Relaxed crystal structures

LiPdAlF6 (P-31c), relaxed in r2SCAN:
{"group": "P-31c", "cell": {"a": 4.974, "c": 9.134}, "sites": [["Li", "2c", "1/3", "2/3", 0.25], ["Pd", "2b", 0, 0, 0], ["Al", "2d", "2/3", "1/3", 0.25], ["F", "12i", 0.0265, 0.372, 0.6389]]}

LiNiCrF6 (P42nm), relaxed in r2SCAN:
{"group": "P4_2nm", "cell": {"a": 4.601, "c": 8.997}, "sites": [["Li", "2a", 0, 0, 0], ["Ni", "2a", 0, 0, 0.3299], ["Cr", "2a", 0, 0, 0.6663], ["F", "4c", 0.3067, 0.3067, 0.0054], ["F", "4c", 0.3056, 0.3056, 0.3259], ["F", "4c", 0.2942, 0.2942, 0.6653]]}

LiCr2F6 (P42nm), relaxed in r2SCAN:
{"group": "P4_2nm", "cell": {"a": 4.613, "c": 9.454}, "sites": [["Li", "2a", 0, 0, 0], ["Cr", "2a", 0, 0, 0.3263], ["Cr", "2a", 0, 0, 0.6629], ["F", "4c", 0.3074, 0.3074, 0.0083], ["F", "4c", 0.3026, 0.3026, 0.3219], ["F", "4c", 0.2939, 0.2939, 0.6613]]}

LiPd2F6 (C2/c), relaxed in r2SCAN:
{"group": "C2/c", "cell": {"a": 5.335, "b": 8.718, "c": 9.318, "beta": 92.26}, "sites": [["Li", "4e", 0, 0.3229, 0.25], ["Pd", "4a", 0, 0, 0], ["Pd", "4e", 0, 0.6668, 0.25], ["F", "8f", 0.1726, 0.8281, 0.3653], ["F", "8f", 0.6627, 0.6694, 0.3703], ["F", "8f", 0.1537, 0.5001, 0.3671]]}

LiCr2F6 (C2/c), relaxed in r2SCAN:
{"group": "C2/c", "cell": {"a": 5.084, "b": 8.522, "c": 9.155, "beta": 85.95}, "sites": [["Li", "4e", 0, 0.3361, 0.25], ["Cr", "4a", 0, 0, 0], ["Cr", "4e", 0, 0.6668, 0.25], ["F", "8f", 0.1508, 0.8304, 0.3681], ["F", "8f", 0.6689, 0.6685, 0.3683], ["F", "8f", 0.1417, 0.508, 0.3643]]}

LiNiF4 (I41md), relaxed in r2SCAN:
{"group": "I4_1md", "cell": {"a": 6.483, "c": 5.764}, "sites": [["Ni", "4a", 0, 0, 0], ["Li", "4a", 0, 0, 0.4823], ["F", "8b", 0, 0.3117, 0.0116], ["F", "8b", 0, 0.3085, 0.4733]]}

LiNi2F6 (P42/mnm), relaxed in r2SCAN:
{"group": "P4_2/mnm", "cell": {"a": 4.507, "c": 8.991}, "sites": [["Li", "2a", 0, 0, 0], ["Ni", "4e", 0, 0, 0.3329], ["F", "4f", 0.3063, 0.3063, 0], ["F", "8j", 0.2965, 0.2965, 0.3285]]}

LiCr2F6 (C2), relaxed in r2SCAN:
{"group": "C2", "cell": {"a": 5.066, "b": 8.532, "c": 4.583, "beta": 85.73}, "sites": [["Cr", "2a", 0, 0, 0], ["Cr", "2b", 0, 0.6683, 0.5], ["Li", "2b", 0, 0.3376, 0.5], ["F", "4c", 0.1522, 0.8316, 0.7344], ["F", "4c", 0.6672, 0.6698, 0.7382], ["F", "4c", 0.142, 0.51, 0.728]]}

LiTiF4 (I41md), relaxed in r2SCAN:
{"group": "I4_1md", "cell": {"a": 6.676, "c": 6.043}, "sites": [["Ti", "4a", 0, 0, 0], ["Li", "4a", 0, 0, 0.4831], ["F", "8b", 0, 0.3027, -0.0027], ["F", "8b", 0, 0.2938, 0.4663]]}

LiCr2F6 (P1), relaxed in r2SCAN:
{"group": "P1", "cell": {"a": 5.648, "b": 5.7, "c": 5.408, "alpha": 54.31, "beta": 54.72, "gamma": 52.41}, "sites": [["Cr", "1a", 0, 0, 0], ["Cr", "1a", 0.5064, 0.5035, 0.4998], ["Li", "1a", 0.2002, 0.2063, 0.1829], ["F", "1a", 0.8838, 0.5808, 0.2758], ["F", "1a", 0.1593, 0.3856, 0.7549], ["F", "1a", 0.258, 0.8872, 0.6016], ["F", "1a", 0.7759, 0.1422, 0.368], ["F", "1a", 0.6009, 0.2515, 0.901], ["F", "1a", 0.3806, 0.7742, 0.1235]]}

LiCr2F6 (Pc), relaxed in r2SCAN:
{"group": "Pn", "cell": {"a": 4.66, "b": 4.665, "c": 9.299, "beta": 91.81}, "sites": [["Li", "2a", 0, 0.7357, 0], ["Cr", "2a", -0.0107, 0.756, 0.329], ["Cr", "2a", -0.0094, 0.7605, 0.6652], ["F", "2a", 0.2915, 0.0358, 0.0152], ["F", "2a", 0.6777, 0.4246, 1.0032], ["F", "2a", 0.3019, 0.054, 0.3244], ["F", "2a", 0.6901, 0.4439, 0.3222], ["F", "2a", 0.2897, 0.0576, 0.6657], ["F", "2a", 0.7008, 0.4733, 0.6619]]}
